Relaxed crystal structures

Na2CoSiO4 (Pc), relaxed in r2SCAN+U:
{"group": "Pc", "cell": {"a": 5.245, "b": 5.496, "c": 8.752, "beta": 126.95}, "sites": [["Na", "2a", 0, 0.1731, 0], ["Na", "2a", 0.2595, 0.318, 0.7554], ["Co", "2a", 0.7622, 0.314, 0.2477], ["Si", "2a", 0.5207, 0.1864, 0.5017], ["O", "2a", 0.1909, 0.2913, 0.3079], ["O", "2a", 0.4681, 0.1009, 0.0277], ["O", "2a", 0.6298, 0.3386, 0.6938], ["O", "2a", 0.8043, 0.21, 0.4761]]}

Li2CoSiO4 (P1), relaxed in r2SCAN+U:
{"group": "P1", "cell": {"a": 6.183, "b": 5.355, "c": 4.931, "alpha": 90.04, "beta": 90.02, "gamma": 89.73}, "sites": [["Co", "1a", 0.24, 0.333, 0.985], ["Co", "1a", 0.5071, 0.8389, 0.9824], ["Li", "1a", 0.7564, 0.3356, 0.981], ["Li", "1a", 0.2467, 0.68, 0.4766], ["Li", "1a", 0.7576, 0.6665, 0.4751], ["Li", "1a", -0.0099, 0.1566, 0.4758], ["Si", "1a", -0.003, 0.8341, 0.993], ["Si", "1a", 0.5047, 0.1798, 0.4774], ["O", "1a", 0.2196, 0.6893, 0.8771], ["O", "1a", 0.785, 0.6863, 0.8744], ["O", "1a", 0.2811, 0.3232, 0.3829], ["O", "1a", 0.7167, 0.3218, 0.3706], ["O", "1a", -0.0013, 0.1206, 0.8769], ["O", "1a", 0.4998, 0.8855, 0.382], ["O", "1a", 0.5008, 0.1794, 0.8156], ["O", "1a", 0.0013, 0.8267, 0.3179]]}

Li2CoSiO4 (P21), relaxed in r2SCAN+U:
{"group": "P2_1", "cell": {"a": 5.332, "b": 4.942, "c": 6.259, "beta": 89.36}, "sites": [["Co", "2a", 0.3181, 0.985, -0.0066], ["Li", "2a", 0.3351, 0.9846, 0.4994], ["Li", "2a", 0.8417, 0.9842, 0.2697], ["Si", "2a", 0.8262, 0.9903, 0.7409], ["O", "2a", 0.6827, 0.8901, 0.9675], ["O", "2a", 0.6821, 0.8777, 0.5353], ["O", "2a", 0.1164, 0.8814, 0.7485], ["O", "2a", 0.1765, 0.8218, 0.2511]]}

Li2CoSiO4 (Pm), relaxed in r2SCAN+U:
{"group": "Pm", "cell": {"a": 4.931, "b": 6.239, "c": 5.343, "beta": 89.77}, "sites": [["Co", "2c", 0.985, 0.2453, 0.33], ["Li", "2c", 0.4779, 0.2529, 0.6771], ["Li", "1b", 0.9845, 0.5, 0.8318], ["Li", "1a", 0.4765, 0, 0.1446], ["Si", "1a", 0.9954, 0, 0.8189], ["Si", "1b", 0.4794, 0.5, 0.1622], ["O", "2c", 0.8779, 0.2165, 0.6818], ["O", "2c", 0.3835, 0.283, 0.3137], ["O", "1a", 0.8784, 0, 0.1126], ["O", "1b", 0.3767, 0.5, 0.8776], ["O", "1b", 0.8175, 0.5, 0.1734], ["O", "1a", 0.3206, 0, 0.8185]]}

Li2CoSiO4 (Cm), relaxed in r2SCAN+U:
{"group": "Cm", "cell": {"a": 10.651, "b": 6.199, "c": 4.948, "beta": 90.36}, "sites": [["Co", "4b", 0.083, 0.2523, 0], ["Li", "2a", 0.8332, 0, 0.0003], ["Li", "2a", 0.1746, 0, 0.4923], ["Li", "4b", 0.91, 0.2554, 0.4939], ["Si", "2a", 0.336, 0, 0.0111], ["Si", "2a", 0.6709, 0, 0.4937], ["O", "2a", 0.3333, 0, 0.3342], ["O", "2a", 0.6684, 0, 0.8299], ["O", "2a", 0.1878, 0, 0.893], ["O", "4b", 0.4054, 0.2182, 0.8951], ["O", "2a", 0.8138, 0, 0.3902], ["O", "4b", 0.5942, 0.2188, 0.3987]]}
